Relaxed structures from a DFT study of a vacancy of Ge next to interstitial H in Ge (Fd-3m); at the measured lattice

They can include metastable forms, forms that only their symmetry keeps from distorting, and reference structures, such as a clean host or a free molecule. Many lattices were held, and may come from another functional. Learned potentials proposed many of the starting structures, and made any amorphous part.

A supercell with the defect (215 Ge and 1 H atoms, charge -1), relaxed in r2SCAN:
216
Lattice="-16.9712 0.0001 0 -0.0001 16.9732 0 0 0 -16.9735" pbc="T T T"
Ge -16.345 0.639 -16.355
Ge -10.614 0.694 -16.27
Ge -13.442 3.521 -16.278
Ge -2.125 3.531 -16.262
Ge -7.799 3.554 -16.264
Ge -16.262 6.355 -16.275
Ge -10.616 6.378 -16.271
Ge -4.952 6.365 -16.266
Ge -13.448 9.207 -16.277
Ge -7.766 9.205 -16.262
Ge -2.116 9.202 -16.27
Ge -16.309 12.039 -16.292
Ge -10.607 12.031 -16.27
Ge -4.88 12.045 -16.281
Ge -13.465 14.845 -16.277
Ge -7.759 14.852 -16.258
Ge -4.981 0.77 -16.25
H -2.673 15.596 -15.721
Ge -0.993 13.492 -15.185
Ge -12.034 2.108 -14.859
Ge -0.693 2.1 -14.88
Ge -14.845 4.943 -14.862
Ge -9.216 4.959 -14.85
Ge -3.535 4.954 -14.852
Ge -12.03 7.796 -14.857
Ge -0.708 7.773 -14.865
Ge -14.875 10.626 -14.871
Ge -9.188 10.621 -14.855
Ge -12.033 13.445 -14.867
Ge -6.337 13.426 -14.863
Ge -14.904 16.271 -14.893
Ge -9.188 16.265 -14.856
Ge -6.392 2.161 -14.837
Ge -6.376 7.768 -14.849
Ge -3.554 10.583 -14.832
Ge -3.615 16.374 -14.775
Ge -16.431 14.826 -13.619
Ge -13.462 0.687 -13.456
Ge -16.269 3.527 -13.454
Ge -16.273 9.2 -13.451
Ge -13.462 12.036 -13.456
Ge -2.104 12.044 -13.505
Ge -7.788 0.713 -13.43
Ge -2.139 0.768 -13.407
Ge -10.623 3.527 -13.44
Ge -4.962 3.559 -13.425
Ge -13.442 6.369 -13.448
Ge -7.798 6.366 -13.431
Ge -2.122 6.364 -13.435
Ge -10.615 9.209 -13.443
Ge -4.958 9.163 -13.43
Ge -7.763 12.026 -13.443
Ge -10.613 14.848 -13.447
Ge -4.963 14.857 -13.424
Ge -3.524 13.425 -12.05
Ge -14.945 13.454 -12.121
Ge -0.727 16.254 -12.071
Ge -14.857 2.113 -12.038
Ge -9.208 2.119 -12.017
Ge -3.55 2.16 -11.995
Ge -12.032 4.949 -12.03
Ge -0.707 4.942 -12.033
Ge -6.377 4.962 -12.01
Ge -14.856 7.784 -12.036
Ge -9.204 7.793 -12.021
Ge -3.538 7.768 -12.011
Ge -12.035 10.624 -12.034
Ge -6.36 10.602 -12.027
Ge -0.718 10.62 -12.047
Ge -9.185 13.443 -12.035
Ge -12.036 16.26 -12.037
Ge -6.375 16.269 -12.012
Ge -13.488 14.847 -10.66
Ge -16.276 0.689 -10.635
Ge -10.623 0.7 -10.607
Ge -4.956 0.713 -10.598
Ge -13.447 3.53 -10.618
Ge -7.789 3.532 -10.598
Ge -2.124 3.554 -10.588
Ge -16.27 6.367 -10.62
Ge -10.616 6.366 -10.612
Ge -4.956 6.366 -10.589
Ge -13.443 9.202 -10.62
Ge -7.785 9.206 -10.602
Ge -2.126 9.205 -10.62
Ge -16.277 12.031 -10.633
Ge -10.611 12.035 -10.62
Ge -4.944 12.026 -10.623
Ge -7.787 14.855 -10.599
Ge -2.13 14.852 -10.628
Ge -12.032 2.118 -9.197
Ge -6.37 2.119 -9.179
Ge -0.711 2.106 -9.204
Ge -14.858 4.946 -9.206
Ge -9.198 4.955 -9.189
Ge -3.538 4.959 -9.171
Ge -12.026 7.785 -9.202
Ge -6.366 7.793 -9.183
Ge -0.712 7.787 -9.207
Ge -14.854 10.619 -9.209
Ge -9.195 10.625 -9.192
Ge -3.532 10.621 -9.199
Ge -12.039 13.443 -9.22
Ge -6.352 13.442 -9.201
Ge -0.712 13.445 -9.208
Ge -14.861 16.261 -9.208
Ge -9.199 16.265 -9.187
Ge -3.531 16.264 -9.198
Ge -13.441 0.695 -7.786
Ge -7.78 0.7 -7.763
Ge -2.117 0.693 -7.772
Ge -16.264 3.521 -7.789
Ge -10.609 3.531 -7.777
Ge -4.946 3.527 -7.763
Ge -13.438 6.36 -7.789
Ge -7.774 6.366 -7.77
Ge -2.117 6.378 -7.77
Ge -16.267 9.201 -7.794
Ge -10.603 9.197 -7.783
Ge -4.945 9.21 -7.772
Ge -13.436 12.031 -7.792
Ge -7.767 12.034 -7.775
Ge -2.118 12.031 -7.78
Ge -16.271 14.85 -7.78
Ge -4.94 14.849 -7.774
Ge -10.608 14.852 -7.777
Ge -14.855 2.107 -6.368
Ge -9.19 2.119 -6.355
Ge -3.528 2.109 -6.353
Ge -12.021 4.947 -6.366
Ge -6.357 4.949 -6.355
Ge -0.707 4.937 -6.375
Ge -14.848 7.782 -6.381
Ge -9.185 7.785 -6.36
Ge -3.531 7.796 -6.356
Ge -12.011 10.616 -6.374
Ge -6.353 10.624 -6.35
Ge -0.697 10.617 -6.368
Ge -14.843 13.441 -6.37
Ge -3.52 13.446 -6.353
Ge -12.02 16.26 -6.366
Ge -6.35 16.26 -6.351
Ge -9.166 13.443 -6.346
Ge -0.704 16.26 -6.349
Ge -13.431 3.52 -4.955
Ge -16.258 6.352 -4.968
Ge -13.424 9.192 -4.963
Ge -16.265 0.705 -4.933
Ge -10.601 0.695 -4.945
Ge -4.931 0.687 -4.925
Ge -7.769 3.53 -4.939
Ge -2.11 3.522 -4.945
Ge -10.597 6.36 -4.949
Ge -4.939 6.37 -4.944
Ge -7.768 9.202 -4.943
Ge -2.111 9.207 -4.938
Ge -16.257 12.028 -4.949
Ge -10.594 12.031 -4.949
Ge -4.93 12.037 -4.923
Ge -7.725 14.848 -4.897
Ge -2.111 14.846 -4.92
Ge -13.438 14.858 -4.948
Ge -0.698 7.762 -3.553
Ge -12.019 2.107 -3.531
Ge -6.349 2.113 -3.529
Ge -0.716 2.106 -3.512
Ge -14.839 4.947 -3.547
Ge -9.181 4.947 -3.528
Ge -3.526 4.943 -3.541
Ge -12.005 7.783 -3.538
Ge -6.351 7.785 -3.53
Ge -14.837 10.602 -3.549
Ge -9.177 10.62 -3.531
Ge -3.517 10.626 -3.51
Ge -12.017 13.441 -3.542
Ge -0.671 13.442 -3.512
Ge -14.861 16.251 -3.526
Ge -9.179 16.26 -3.526
Ge -3.495 16.273 -3.482
Ge -6.266 13.454 -3.44
Ge -13.453 0.705 -2.121
Ge -7.753 0.69 -2.11
Ge -16.253 3.53 -2.132
Ge -10.597 3.521 -2.122
Ge -4.933 3.527 -2.117
Ge -13.418 6.353 -2.128
Ge -7.768 6.368 -2.115
Ge -2.113 6.355 -2.124
Ge -16.238 9.156 -2.147
Ge -10.594 9.202 -2.118
Ge -4.936 9.199 -2.112
Ge -13.439 12.028 -2.128
Ge -7.753 12.032 -2.108
Ge -2.092 12.04 -2.078
Ge -10.607 14.849 -2.115
Ge -16.311 14.919 -2.074
Ge -2.032 0.642 -2.041
Ge -4.768 14.828 -1.954
Ge -14.876 2.104 -0.698
Ge -9.182 2.107 -0.703
Ge -3.508 2.101 -0.721
Ge -12.011 4.937 -0.707
Ge -6.354 4.943 -0.709
Ge -0.701 4.935 -0.714
Ge -14.833 7.762 -0.716
Ge -9.18 7.789 -0.703
Ge -3.522 7.773 -0.705
Ge -12.019 10.618 -0.717
Ge -6.339 10.622 -0.696
Ge -0.669 10.565 -0.745
Ge -14.875 13.442 -0.742
Ge -9.179 13.445 -0.702
Ge -12.037 16.26 -0.711
Ge -6.317 16.256 -0.687
Ge -0.928 15.987 -0.491
Ge -3.202 13.493 -0.426
